Relaxed structures from a DFT study of these cases:
- the reaction [C4H9S]* + Mo(MeCp)(CO)2(NO) → [C4H9S]Mo(MeCp)(CO)(NO)* + CO (Mo(MeCp)(CO)2(NO) = dicarbonyl(methylcyclopentadienyl)(nitrosyl)molybdenum) at a full inhibitor layer of butanethiol (bound by BuSH → C4H9S* + ½ H2; 5.6 per nm²) on bare TiN(100)
- the reaction Mo(MeCp)(CO)2(NO) → O* + C8H7MoNO2* (Mo(MeCp)(CO)2(NO) = dicarbonyl(methylcyclopentadienyl)(nitrosyl)molybdenum) at a full inhibitor layer of butanethiol (bound by BuSH → C4H9S* + ½ H2; 5.6 per nm²) on bare TiN(100)
- dicarbonyl(methylcyclopentadienyl)(nitrosyl)molybdenum adsorbed on a full inhibitor layer of butanethiol (bound by BuSH → C4H9S* + ½ H2; 5.6 per nm²), less one molecule per cell, on bare TiN(100)
- the reaction Mo(MeCp)(CO)2(NO) → O* + C8H7MoNO2* (Mo(MeCp)(CO)2(NO) = dicarbonyl(methylcyclopentadienyl)(nitrosyl)molybdenum) at a full inhibitor layer of butanethiol (bound by BuSH → C4H9S* + ½ H2; 5.6 per nm²), less one molecule per cell, on bare TiN(100)
- the reaction [C4H9S]* + Mo(MeCp)(CO)2(NO) → [C4H9S]Mo(MeCp)(CO)(NO)* + CO (Mo(MeCp)(CO)2(NO) = dicarbonyl(methylcyclopentadienyl)(nitrosyl)molybdenum) at a full inhibitor layer of butanethiol (bound by BuSH → C4H9S* + ½ H2; 5.6 per nm²), less one molecule per cell, on bare TiN(100)

They can include metastable forms and reference structures, such as a clean host or a free molecule. Learned potentials proposed many of the starting structures, and made any amorphous part.

A slab (C36H81N80S9Ti80), relaxed in r2SCAN+rVV10 with the first 80 atoms held:
286
Lattice="13.3585 0 0 0 13.3585 0 0 0 27.5" pbc="T T F"
N 0 0 6
N 6.679 0 6
Ti 4.676 0.668 6
Ti 11.355 0.668 6
N 2.672 1.336 6
N 9.351 1.336 6
Ti 0.668 2.004 6
Ti 7.347 2.004 6
N 5.343 2.672 6
N 12.023 2.672 6
Ti 3.34 3.34 6
Ti 10.019 3.34 6
N 1.336 4.008 6
N 8.015 4.008 6
Ti 6.011 4.676 6
Ti 12.691 4.676 6
N 4.008 5.343 6
N 10.687 5.343 6
Ti 2.004 6.011 6
Ti 8.683 6.011 6
N 0 6.679 6
N 6.679 6.679 6
Ti 4.676 7.347 6
Ti 11.355 7.347 6
N 2.672 8.015 6
N 9.351 8.015 6
Ti 0.668 8.683 6
Ti 7.347 8.683 6
N 5.343 9.351 6
N 12.023 9.351 6
Ti 3.34 10.019 6
Ti 10.019 10.019 6
N 1.336 10.687 6
N 8.015 10.687 6
Ti 6.011 11.355 6
Ti 12.691 11.355 6
N 4.008 12.023 6
N 10.687 12.023 6
Ti 2.004 12.691 6
Ti 8.683 12.691 6
Ti 0 0 8.112
Ti 6.679 0 8.112
N 4.676 0.668 8.112
N 11.355 0.668 8.112
Ti 2.672 1.336 8.112
Ti 9.351 1.336 8.112
N 0.668 2.004 8.112
N 7.347 2.004 8.112
Ti 5.343 2.672 8.112
Ti 12.023 2.672 8.112
N 3.34 3.34 8.112
N 10.019 3.34 8.112
Ti 1.336 4.008 8.112
Ti 8.015 4.008 8.112
N 6.011 4.676 8.112
N 12.691 4.676 8.112
Ti 4.008 5.343 8.112
Ti 10.687 5.343 8.112
N 2.004 6.011 8.112
N 8.683 6.011 8.112
Ti 0 6.679 8.112
Ti 6.679 6.679 8.112
N 4.676 7.347 8.112
N 11.355 7.347 8.112
Ti 2.672 8.015 8.112
Ti 9.351 8.015 8.112
N 0.668 8.683 8.112
N 7.347 8.683 8.112
Ti 5.343 9.351 8.112
Ti 12.023 9.351 8.112
N 3.34 10.019 8.112
N 10.019 10.019 8.112
Ti 1.336 10.687 8.112
Ti 8.015 10.687 8.112
N 6.011 11.355 8.112
N 12.691 11.355 8.112
Ti 4.008 12.023 8.112
Ti 10.687 12.023 8.112
N 2.004 12.691 8.112
N 8.683 12.691 8.112
Ti 4.693 0.655 10.207
Ti 11.373 0.672 10.222
N 2.677 1.335 10.231
Ti 0.653 1.995 10.206
Ti 7.364 2.024 10.242
Ti 10.023 3.32 10.243
Ti 5.999 4.663 10.237
Ti 12.7 4.685 10.222
N 10.681 5.346 10.239
Ti 1.982 6.003 10.235
Ti 8.664 6.025 10.21
Ti 4.683 7.335 10.238
Ti 11.338 7.372 10.22
Ti 0.678 8.688 10.226
Ti 7.328 8.68 10.234
Ti 3.331 10.001 10.229
Ti 10.024 10.035 10.225
Ti 12.676 11.345 10.233
Ti 6.026 11.357 10.222
Ti 2.017 12.666 10.206
Ti 8.675 12.701 10.245
N 6.685 0.013 10.27
N 9.361 1.332 10.28
N 5.343 2.666 10.268
N 12.026 2.679 10.264
Ti 3.34 3.36 10.253
N 1.33 3.999 10.273
N 8.017 4.015 10.277
N 3.995 5.345 10.277
N 6.672 6.67 10.273
N 13.345 6.69 10.264
N 2.673 7.998 10.273
N 9.337 8.034 10.262
N 5.335 9.353 10.268
N 12.025 9.35 10.267
N 1.33 10.685 10.263
N 8.019 10.686 10.268
N 4.017 12.004 10.254
N 10.683 12.037 10.272
N 0.011 13.34 10.264
N 4.619 0.616 12.23
Ti 2.697 1.333 12.215
N 0.716 1.934 12.231
Ti 10.678 5.35 12.22
N 8.724 6.058 12.24
N 2.076 12.698 12.236
N 11.445 0.694 12.253
N 7.418 2.036 12.316
N 5.947 4.643 12.307
N 12.651 4.742 12.296
N 1.911 5.978 12.294
N 11.272 7.341 12.27
N 4.724 7.375 12.273
N 0.722 8.708 12.271
N 7.275 8.654 12.291
N 3.273 9.979 12.287
N 10.075 10.058 12.261
N 12.63 11.327 12.295
N 6.067 11.387 12.26
N 8.619 12.67 12.299
Ti 6.658 0.043 12.361
Ti 9.386 1.339 12.395
Ti 5.362 2.673 12.381
Ti 12.068 2.662 12.38
N 3.329 3.329 12.433
N 10.039 3.347 12.418
Ti 1.275 3.999 12.362
Ti 8.025 4.026 12.395
Ti 3.98 5.33 12.396
Ti 6.693 6.645 12.376
Ti 13.329 6.713 12.372
Ti 2.682 7.977 12.361
Ti 9.323 8.068 12.363
Ti 12.042 9.328 12.37
Ti 5.334 9.37 12.376
Ti 1.333 10.707 12.375
Ti 8.018 10.689 12.374
Ti 4.026 11.976 12.351
Ti 10.68 12.059 12.38
Ti 0.037 13.313 12.371
S 10.256 0.158 14.519
S 13.343 2.939 14.526
S 7.697 5.399 14.549
S 3.632 6.621 14.535
S 12.905 8.036 14.545
S 8.875 9.535 14.515
S 4.9 10.789 14.52
S 0.941 12.129 14.51
S 5.908 1.508 14.55
H 3.515 1.765 14.675
H 8.031 12.735 15.044
H 4 0.093 15.052
H 11.421 4.276 15.074
H 1.495 5.672 15.116
H 2.721 9.93 15.13
H 12.099 11.352 15.138
C 4.241 1.146 15.223
H 10.608 7.968 15.205
H 6.71 8.671 15.161
H 5.564 4.536 15.26
H 11.361 6.394 15.45
C 12.333 3.996 15.612
C 2.448 5.794 15.643
C 11.505 7.467 15.573
C 8.943 12.923 15.621
C 7.654 8.859 15.684
C 3.671 10.075 15.658
C 13.05 11.486 15.666
C 6.523 4.707 15.76
H 12.884 4.913 15.834
H 2.839 4.792 15.854
H 4.039 9.084 15.937
H 8.043 7.89 16.009
H 0.032 10.495 15.978
H 9.27 11.96 16.019
H 6.908 3.73 16.063
H 8.34 1.509 16.306
H 12.52 0.029 16.512
H 6.963 10.711 16.525
H 11.474 2.315 16.629
H 2.181 2.39 16.634
H 5.934 6.578 16.632
H 3.009 11.893 16.591
C 8.668 0.556 16.74
C 4.134 1.492 16.703
H 1.716 7.509 16.702
H 2.15 0.668 16.889
H 4.634 2.448 16.89
C 11.956 3.264 16.891
C 2.264 6.587 16.929
C 7.442 9.789 16.87
C 3.477 10.949 16.889
C 12.882 12.413 16.859
C 6.348 5.62 16.963
C 11.719 7.814 17.039
H 12.089 8.842 17.121
H 6.726 13.093 17.113
C 2.686 1.58 17.173
H 10.116 4.327 17.183
H 4.674 0.741 17.288
H 9.596 0.757 17.287
H 3.248 6.895 17.304
H 8.415 10.08 17.284
H 4.457 11.201 17.312
H 0.502 12.588 17.32
H 12.867 3.011 17.447
H 7.33 5.832 17.404
H 10.958 11.644 17.448
H 12.501 7.173 17.46
H 9.726 8.439 17.502
H 1.65 10.005 17.529
H 4.453 4.813 17.577
H 0.567 5.469 17.65
H 9.967 6.713 17.646
H 5.619 8.886 17.571
C 7.603 0.037 17.698
C 11.024 4.104 17.756
C 10.434 7.682 17.851
C 11.934 11.844 17.908
C 5.437 5.005 18.02
H 11.501 5.069 17.963
C 1.543 5.804 18.02
C 6.607 9.143 17.969
C 2.627 10.264 17.954
H 2.106 4.89 18.245
H 3.096 9.313 18.233
H 12.314 10.874 18.25
H 7.971 12.488 18.189
H 6.844 1.979 18.259
H 5.832 4.026 18.316
H 7.071 8.193 18.259
C 7.202 1.067 18.742
C 2.588 1.807 18.674
H 11.405 0.398 18.779
H 10.146 2.48 18.887
H 6.003 10.989 18.942
H 1.958 12.074 18.946
H 1.55 1.906 19.001
H 3.121 2.716 18.967
H 4.886 6.866 18.993
C 10.654 3.429 19.068
H 0.799 7.541 19.084
C 11.769 12.778 19.099
H 3.036 0.976 19.226
C 6.457 10.029 19.198
C 2.441 11.126 19.195
C 5.285 5.883 19.255
C 1.359 6.625 19.289
C 10.669 7.844 19.346
H 6.404 0.698 19.39
H 8.048 1.338 19.377
H 11.112 8.818 19.568
H 7.431 10.239 19.648
H 12.724 12.934 19.607
H 11.542 3.221 19.669
H 9.985 4.055 19.662
H 6.25 6.041 19.742
H 2.326 6.918 19.705
H 11.353 7.078 19.721
H 3.405 11.36 19.655
H 11.062 12.38 19.83
H 9.737 7.765 19.91
H 1.826 10.625 19.945
H 4.611 5.432 19.987
H 5.833 9.556 19.959
H 0.819 6.067 20.056

A slab (C44H88MoN81O3S9Ti80), relaxed in r2SCAN+rVV10 with the first 80 atoms held:
306
Lattice="13.3585 0 0 0 13.3585 0 0 0 32.5" pbc="T T F"
N 0 0 6
N 6.679 0 6
Ti 4.676 0.668 6
Ti 11.355 0.668 6
N 2.672 1.336 6
N 9.351 1.336 6
Ti 0.668 2.004 6
Ti 7.347 2.004 6
N 5.343 2.672 6
N 12.023 2.672 6
Ti 3.34 3.34 6
Ti 10.019 3.34 6
N 1.336 4.008 6
N 8.015 4.008 6
Ti 6.011 4.676 6
Ti 12.691 4.676 6
N 4.008 5.343 6
N 10.687 5.343 6
Ti 2.004 6.011 6
Ti 8.683 6.011 6
N 0 6.679 6
N 6.679 6.679 6
Ti 4.676 7.347 6
Ti 11.355 7.347 6
N 2.672 8.015 6
N 9.351 8.015 6
Ti 0.668 8.683 6
Ti 7.347 8.683 6
N 5.343 9.351 6
N 12.023 9.351 6
Ti 3.34 10.019 6
Ti 10.019 10.019 6
N 1.336 10.687 6
N 8.015 10.687 6
Ti 6.011 11.355 6
Ti 12.691 11.355 6
N 4.008 12.023 6
N 10.687 12.023 6
Ti 2.004 12.691 6
Ti 8.683 12.691 6
Ti 0 0 8.112
Ti 6.679 0 8.112
N 4.676 0.668 8.112
N 11.355 0.668 8.112
Ti 2.672 1.336 8.112
Ti 9.351 1.336 8.112
N 0.668 2.004 8.112
N 7.347 2.004 8.112
Ti 5.343 2.672 8.112
Ti 12.023 2.672 8.112
N 3.34 3.34 8.112
N 10.019 3.34 8.112
Ti 1.336 4.008 8.112
Ti 8.015 4.008 8.112
N 6.011 4.676 8.112
N 12.691 4.676 8.112
Ti 4.008 5.343 8.112
Ti 10.687 5.343 8.112
N 2.004 6.011 8.112
N 8.683 6.011 8.112
Ti 0 6.679 8.112
Ti 6.679 6.679 8.112
N 4.676 7.347 8.112
N 11.355 7.347 8.112
Ti 2.672 8.015 8.112
Ti 9.351 8.015 8.112
N 0.668 8.683 8.112
N 7.347 8.683 8.112
Ti 5.343 9.351 8.112
Ti 12.023 9.351 8.112
N 3.34 10.019 8.112
N 10.019 10.019 8.112
Ti 1.336 10.687 8.112
Ti 8.015 10.687 8.112
N 6.011 11.355 8.112
N 12.691 11.355 8.112
Ti 4.008 12.023 8.112
Ti 10.687 12.023 8.112
N 2.004 12.691 8.112
N 8.683 12.691 8.112
Ti 4.671 0.661 10.223
Ti 11.379 0.678 10.23
N 2.671 1.334 10.246
Ti 0.66 1.99 10.241
Ti 7.356 2.013 10.219
Ti 3.342 3.32 10.243
Ti 10.018 3.319 10.243
N 1.34 4.007 10.249
Ti 6.011 4.664 10.234
Ti 12.699 4.675 10.224
N 10.685 5.34 10.242
Ti 1.99 6.037 10.227
Ti 8.676 6.024 10.211
Ti 4.667 7.357 10.234
Ti 11.348 7.359 10.217
Ti 0.693 8.686 10.233
Ti 7.318 8.673 10.236
Ti 3.323 10.003 10.234
Ti 10.023 10.026 10.212
Ti 12.683 11.349 10.234
Ti 6.018 11.356 10.214
Ti 2.02 12.693 10.224
Ti 8.673 12.692 10.236
N 6.678 0.007 10.264
N 9.362 1.326 10.275
N 5.345 2.663 10.272
N 12.026 2.677 10.263
N 8.018 4.016 10.268
N 4 5.34 10.255
N 6.669 6.67 10.267
N 13.35 6.689 10.261
N 2.674 8.013 10.267
N 9.337 8.026 10.255
N 12.029 9.346 10.261
N 5.33 9.356 10.283
N 1.331 10.694 10.272
N 8.016 10.677 10.262
N 4.011 12.01 10.267
N 10.683 12.032 10.259
N 0.01 13.347 10.275
N 7.413 2.037 12.231
Ti 10.696 5.339 12.24
N 8.731 6.047 12.243
N 11.272 7.324 12.247
N 10.073 10.046 12.248
N 6.072 11.379 12.224
N 4.64 0.631 12.288
N 11.425 0.693 12.257
N 0.669 1.994 12.341
Ti 1.322 4 12.254
N 5.955 4.637 12.286
N 12.709 4.709 12.316
Ti 3.988 5.337 12.258
N 1.971 5.999 12.329
N 4.694 7.337 12.319
N 7.264 8.646 12.288
N 0.723 8.717 12.282
N 3.288 10.005 12.3
N 12.62 11.316 12.282
N 2.061 12.691 12.254
N 8.608 12.655 12.282
Ti 6.675 0.022 12.381
Ti 2.688 1.336 12.352
Ti 9.369 1.31 12.369
Ti 5.361 2.645 12.363
Ti 12.019 2.695 12.396
N 3.34 3.348 12.394
N 10.008 3.342 12.374
Ti 8.013 4.045 12.376
Ti 6.689 6.655 12.374
Ti 13.349 6.706 12.354
Ti 9.326 8.041 12.351
Ti 12.021 9.321 12.356
Ti 5.316 9.373 12.391
Ti 1.321 10.705 12.39
Ti 8.024 10.667 12.36
Ti 4.029 12.01 12.383
Ti 10.684 12.027 12.365
Ti 0.026 13.333 12.385
Ti 2.682 8.011 12.491
O 2.615 1.305 14.426
S 6.457 1.488 14.52
S 7.565 5.491 14.536
S 12.805 8.021 14.484
S 8.915 9.424 14.485
S 5.041 11.071 14.529
S 10.273 13.337 14.464
S 0.836 12.061 14.551
H 5.313 4.803 14.848
S 3.411 7.567 14.793
H 9.642 2.866 14.93
S 11.924 3.452 14.897
H 1.285 5.625 14.91
H 10.565 7.208 14.92
N 1.637 1.773 15.023
H 6.699 8.707 15.147
H 12.18 10.834 15.148
H 3.341 3.935 15.341
H 8.149 12.481 15.255
C 6.187 4.815 15.51
C 11.511 7.213 15.475
H 2.931 10.509 15.498
H 4.466 0.699 15.636
H 11.803 6.17 15.618
C 7.67 8.79 15.648
C 12.811 11.584 15.638
C 10.4 2.877 15.718
H 6.448 3.778 15.712
H 12.215 12.492 15.746
C 9.143 12.618 15.697
C 1.442 5.021 15.789
C 5.498 0.873 15.94
H 7.976 7.778 15.924
C 3.942 10.604 15.897
H 9.538 11.626 15.925
H 10.585 1.852 16.013
Mo 0.687 2.861 16.039
C 2.555 4.177 16.042
H 1.344 7.399 16.046
C 2.298 7.887 16.215
H 2.082 8.955 16.239
H 4.279 9.612 16.202
H 5.935 13.263 16.188
H 9.816 4.746 16.631
H 5.695 6.608 16.605
H 10.923 8.936 16.573
H 7.108 10.632 16.598
H 8.603 1.069 16.726
C 5.842 5.542 16.799
C 11.339 7.949 16.794
H 3.404 12.466 16.831
H 5.072 2.757 16.898
C 9.882 3.686 16.891
C 7.579 9.684 16.875
H 0.324 10.105 16.943
C 9.085 0.113 16.956
H 8.844 3.359 17.039
C 0.65 5.032 16.983
C 13.265 11.116 17.01
C 5.58 1.816 17.135
H 4.863 5.164 17.116
H 13.09 5.581 17.122
C 3.941 11.548 17.09
H 8.592 9.924 17.217
H 10.107 0.343 17.278
C 13.288 1.509 17.267
H 6.629 2.079 17.319
H 9.474 7.016 17.293
H 12.321 8.118 17.254
H 4.966 11.836 17.343
C 2.427 3.649 17.357
H 0.709 11.773 17.361
H 3.156 6.373 17.476
C 2.909 7.435 17.53
H 7.766 5.839 17.731
H 3.857 7.956 17.7
H 5.816 8.744 17.661
H 11.321 10.489 17.714
H 3.097 2.957 17.84
C 10.44 7.211 17.772
H 7.339 12.558 17.826
C 6.823 5.324 17.942
C 1.258 4.207 17.953
H 7.075 4.259 17.998
H 10.875 6.228 17.981
C 6.819 9.016 18.01
H 2.324 10.484 18.001
C 12.131 11.149 18.034
O 13.017 0.79 18.134
H 11.622 3.957 18.12
H 11.711 12.158 18.063
C 8.366 12.802 18.117
H 3.943 0.941 18.226
C 10.642 3.478 18.193
H 10.843 2.409 18.32
H 7.321 8.074 18.25
C 3.293 10.885 18.301
H 8.853 11.848 18.342
C 4.984 1.227 18.408
H 1.093 7.045 18.622
H 3.9 10.024 18.6
H 5.506 0.298 18.653
C 1.986 7.671 18.724
H 1.632 8.705 18.723
H 9.814 8.956 18.902
C 10.232 7.962 19.08
H 6.204 10.812 19.07
H 7.901 1.288 19.15
H 2.458 12.656 19.237
H 9.629 5.044 19.321
C 6.259 5.767 19.286
H 5.926 6.806 19.262
C 6.713 9.866 19.269
C 8.363 0.32 19.36
H 4.504 3.097 19.415
C 0.839 4.004 19.37
C 9.891 3.988 19.417
H 13.033 9.751 19.428
C 12.606 10.758 19.426
H 13.137 4.204 19.518
C 3.099 11.808 19.495
C 5.062 2.175 19.598
H 8.958 3.435 19.553
H 5.392 5.16 19.556
H 11.178 8.095 19.61
H 9.383 0.51 19.701
H 1.042 2.986 19.704
H 9.547 7.43 19.745
H 7.702 10.102 19.669
H 6.094 2.465 19.808
H 0.021 11.447 19.774
H 4.052 12.208 19.852
H 1.398 4.686 20.016
C 2.683 7.373 20.044
H 6.996 5.666 20.086
H 3.081 6.354 20.057
H 6.154 9.347 20.051
H 3.529 8.049 20.197
H 11.79 10.776 20.151
H 7.813 13.216 20.183
H 10.482 3.87 20.328
H 2.629 11.277 20.326
H 4.654 1.715 20.5
H 2.008 7.484 20.896
O 11.69 0.318 21.075
C 12.221 1.311 21.071

A slab (C43H88MoN81O2S9Ti80), relaxed in r2SCAN+rVV10 with the first 80 atoms held:
304
Lattice="13.3585 0 0 0 13.3585 0 0 0 32.5" pbc="T T F"
N 0 0 6
N 6.679 0 6
Ti 4.676 0.668 6
Ti 11.355 0.668 6
N 2.672 1.336 6
N 9.351 1.336 6
Ti 0.668 2.004 6
Ti 7.347 2.004 6
N 5.343 2.672 6
N 12.023 2.672 6
Ti 3.34 3.34 6
Ti 10.019 3.34 6
N 1.336 4.008 6
N 8.015 4.008 6
Ti 6.011 4.676 6
Ti 12.691 4.676 6
N 4.008 5.343 6
N 10.687 5.343 6
Ti 2.004 6.011 6
Ti 8.683 6.011 6
N 0 6.679 6
N 6.679 6.679 6
Ti 4.676 7.347 6
Ti 11.355 7.347 6
N 2.672 8.015 6
N 9.351 8.015 6
Ti 0.668 8.683 6
Ti 7.347 8.683 6
N 5.343 9.351 6
N 12.023 9.351 6
Ti 3.34 10.019 6
Ti 10.019 10.019 6
N 1.336 10.687 6
N 8.015 10.687 6
Ti 6.011 11.355 6
Ti 12.691 11.355 6
N 4.008 12.023 6
N 10.687 12.023 6
Ti 2.004 12.691 6
Ti 8.683 12.691 6
Ti 0 0 8.112
Ti 6.679 0 8.112
N 4.676 0.668 8.112
N 11.355 0.668 8.112
Ti 2.672 1.336 8.112
Ti 9.351 1.336 8.112
N 0.668 2.004 8.112
N 7.347 2.004 8.112
Ti 5.343 2.672 8.112
Ti 12.023 2.672 8.112
N 3.34 3.34 8.112
N 10.019 3.34 8.112
Ti 1.336 4.008 8.112
Ti 8.015 4.008 8.112
N 6.011 4.676 8.112
N 12.691 4.676 8.112
Ti 4.008 5.343 8.112
Ti 10.687 5.343 8.112
N 2.004 6.011 8.112
N 8.683 6.011 8.112
Ti 0 6.679 8.112
Ti 6.679 6.679 8.112
N 4.676 7.347 8.112
N 11.355 7.347 8.112
Ti 2.672 8.015 8.112
Ti 9.351 8.015 8.112
N 0.668 8.683 8.112
N 7.347 8.683 8.112
Ti 5.343 9.351 8.112
Ti 12.023 9.351 8.112
N 3.34 10.019 8.112
N 10.019 10.019 8.112
Ti 1.336 10.687 8.112
Ti 8.015 10.687 8.112
N 6.011 11.355 8.112
N 12.691 11.355 8.112
Ti 4.008 12.023 8.112
Ti 10.687 12.023 8.112
N 2.004 12.691 8.112
N 8.683 12.691 8.112
Ti 4.671 0.661 10.224
Ti 11.379 0.678 10.23
N 2.671 1.335 10.247
Ti 0.661 1.99 10.242
Ti 7.356 2.013 10.219
Ti 3.342 3.32 10.243
Ti 10.018 3.319 10.243
N 1.34 4.007 10.25
Ti 6.011 4.664 10.234
Ti 12.699 4.675 10.224
N 10.685 5.34 10.242
Ti 1.991 6.037 10.227
Ti 8.676 6.024 10.211
Ti 4.667 7.357 10.234
Ti 11.348 7.359 10.216
Ti 0.693 8.686 10.233
Ti 7.318 8.674 10.236
Ti 3.323 10.003 10.234
Ti 10.023 10.026 10.212
Ti 12.683 11.349 10.234
Ti 6.018 11.356 10.214
Ti 2.02 12.693 10.224
Ti 8.673 12.692 10.236
N 6.678 0.007 10.264
N 9.362 1.327 10.275
N 5.345 2.663 10.272
N 12.026 2.678 10.263
N 8.018 4.016 10.269
N 4 5.34 10.255
N 6.669 6.67 10.266
N 13.35 6.689 10.261
N 2.674 8.013 10.267
N 9.337 8.026 10.255
N 12.029 9.346 10.261
N 5.33 9.356 10.283
N 1.331 10.694 10.272
N 8.016 10.677 10.262
N 4.012 12.01 10.267
N 10.683 12.032 10.259
N 0.01 13.347 10.275
N 7.412 2.038 12.231
Ti 10.696 5.34 12.24
N 8.731 6.048 12.244
N 11.271 7.324 12.246
N 10.073 10.047 12.248
N 6.072 11.379 12.224
N 4.641 0.632 12.289
N 11.425 0.694 12.256
N 0.669 1.995 12.341
Ti 1.323 4.001 12.254
N 5.954 4.637 12.285
N 12.709 4.71 12.314
Ti 3.989 5.337 12.258
N 1.972 5.999 12.329
N 4.694 7.337 12.318
N 7.263 8.647 12.288
N 0.723 8.717 12.283
N 3.288 10.006 12.3
N 12.62 11.316 12.282
N 2.061 12.691 12.254
N 8.609 12.656 12.283
Ti 6.676 0.023 12.383
Ti 2.687 1.336 12.353
Ti 9.368 1.311 12.368
Ti 5.36 2.645 12.362
Ti 12.02 2.695 12.395
N 3.34 3.347 12.395
N 10.008 3.343 12.373
Ti 8.012 4.046 12.376
Ti 6.689 6.656 12.374
Ti 13.349 6.706 12.354
Ti 9.326 8.042 12.351
Ti 12.022 9.321 12.355
Ti 5.316 9.374 12.391
Ti 1.321 10.704 12.39
Ti 8.024 10.668 12.36
Ti 4.029 12.01 12.383
Ti 10.684 12.027 12.366
Ti 0.026 13.332 12.384
Ti 2.682 8.011 12.489
O 2.61 1.299 14.427
S 6.462 1.489 14.524
S 7.557 5.496 14.537
S 12.802 8.018 14.483
S 8.913 9.43 14.485
S 5.042 11.072 14.53
S 0.839 12.056 14.549
S 10.279 13.342 14.464
H 5.297 4.824 14.844
S 3.413 7.571 14.792
H 9.639 2.892 14.912
S 11.926 3.46 14.895
H 1.395 5.592 14.899
H 10.557 7.22 14.917
N 1.632 1.767 15.025
H 6.698 8.712 15.151
H 12.193 10.815 15.151
H 8.16 12.489 15.273
H 3.382 3.845 15.425
C 6.171 4.826 15.505
C 11.503 7.219 15.472
H 2.933 10.512 15.502
H 11.787 6.174 15.617
C 12.815 11.575 15.636
H 4.479 0.697 15.653
C 10.391 2.896 15.705
H 6.424 3.787 15.705
C 7.67 8.797 15.651
H 12.211 12.479 15.735
C 9.158 12.622 15.705
C 1.5 4.992 15.79
H 7.978 7.786 15.928
C 3.944 10.606 15.899
H 9.553 11.629 15.927
C 5.513 0.874 15.95
H 10.566 1.869 16
Mo 0.683 2.853 16.043
H 1.343 7.396 16.035
C 2.579 4.119 16.095
C 2.294 7.889 16.21
H 2.074 8.955 16.232
H 4.28 9.613 16.203
H 5.953 13.264 16.196
H 9.811 4.768 16.614
H 5.684 6.619 16.602
H 10.914 8.944 16.566
H 7.108 10.641 16.598
H 8.623 1.068 16.749
C 5.831 5.553 16.796
C 11.335 7.96 16.789
H 3.41 12.469 16.834
H 5.08 2.752 16.919
C 9.873 3.708 16.875
C 7.58 9.694 16.876
C 9.116 0.115 16.967
H 8.834 3.385 17.02
C 0.671 5.046 16.956
H 0.337 10.117 16.96
C 13.269 11.125 17.015
C 5.6 1.816 17.145
H 4.853 5.174 17.116
H 13.123 5.623 17.057
C 3.946 11.55 17.092
H 12.32 8.135 17.243
H 8.593 9.935 17.217
H 10.143 0.353 17.27
C 13.263 1.508 17.268
H 6.649 2.088 17.317
H 9.477 7.023 17.31
H 4.971 11.836 17.345
C 2.391 3.616 17.414
H 0.706 11.793 17.361
H 3.147 6.375 17.476
C 2.9 7.438 17.528
H 7.757 5.851 17.723
H 3.849 7.958 17.701
H 5.818 8.753 17.665
H 11.338 10.473 17.726
C 10.446 7.224 17.779
H 3.031 2.92 17.932
C 6.816 5.335 17.937
H 7.392 12.554 17.874
C 1.221 4.223 17.96
H 7.068 4.272 17.993
H 10.887 6.244 17.988
C 6.821 9.027 18.013
H 2.325 10.491 18.003
C 12.13 11.159 18.032
H 11.688 12.158 18.032
O 12.977 0.798 18.137
H 11.613 3.972 18.105
C 8.426 12.796 18.141
C 10.63 3.498 18.178
H 3.985 0.925 18.256
H 10.825 2.429 18.307
H 7.324 8.086 18.255
C 3.296 10.887 18.303
H 8.918 11.84 18.347
C 5.026 1.221 18.425
H 1.075 7.059 18.607
H 3.9 10.023 18.601
H 5.56 0.296 18.664
C 1.974 7.675 18.718
H 1.631 8.713 18.724
H 9.817 8.969 18.905
C 10.248 7.981 19.084
H 6.203 10.823 19.071
H 7.99 1.275 19.199
H 2.47 12.662 19.24
H 9.629 5.071 19.307
C 6.253 5.779 19.281
H 5.92 6.818 19.256
C 6.716 9.879 19.27
C 8.454 0.305 19.39
H 4.547 3.09 19.43
C 9.881 4.013 19.401
C 0.741 4.064 19.365
C 12.604 10.818 19.437
H 8.942 3.469 19.533
H 13.11 4.498 19.503
H 13.06 9.824 19.47
C 3.107 11.81 19.498
C 5.11 2.172 19.612
H 5.388 5.172 19.554
H 11.2 8.129 19.6
H 9.483 0.491 19.711
H 0.704 3.016 19.667
H 7.705 10.119 19.667
H 6.143 2.467 19.811
H 9.578 7.447 19.762
H 13.353 11.538 19.775
H 4.061 12.205 19.856
H 1.426 4.58 20.044
H 3.048 6.336 20.045
C 2.661 7.359 20.04
H 6.993 5.681 20.08
H 6.161 9.36 20.056
H 3.513 8.025 20.202
H 11.78 10.828 20.154
H 7.921 13.196 20.221
H 10.467 3.885 20.314
H 2.632 11.282 20.328
H 4.713 1.712 20.519
H 1.983 7.469 20.889
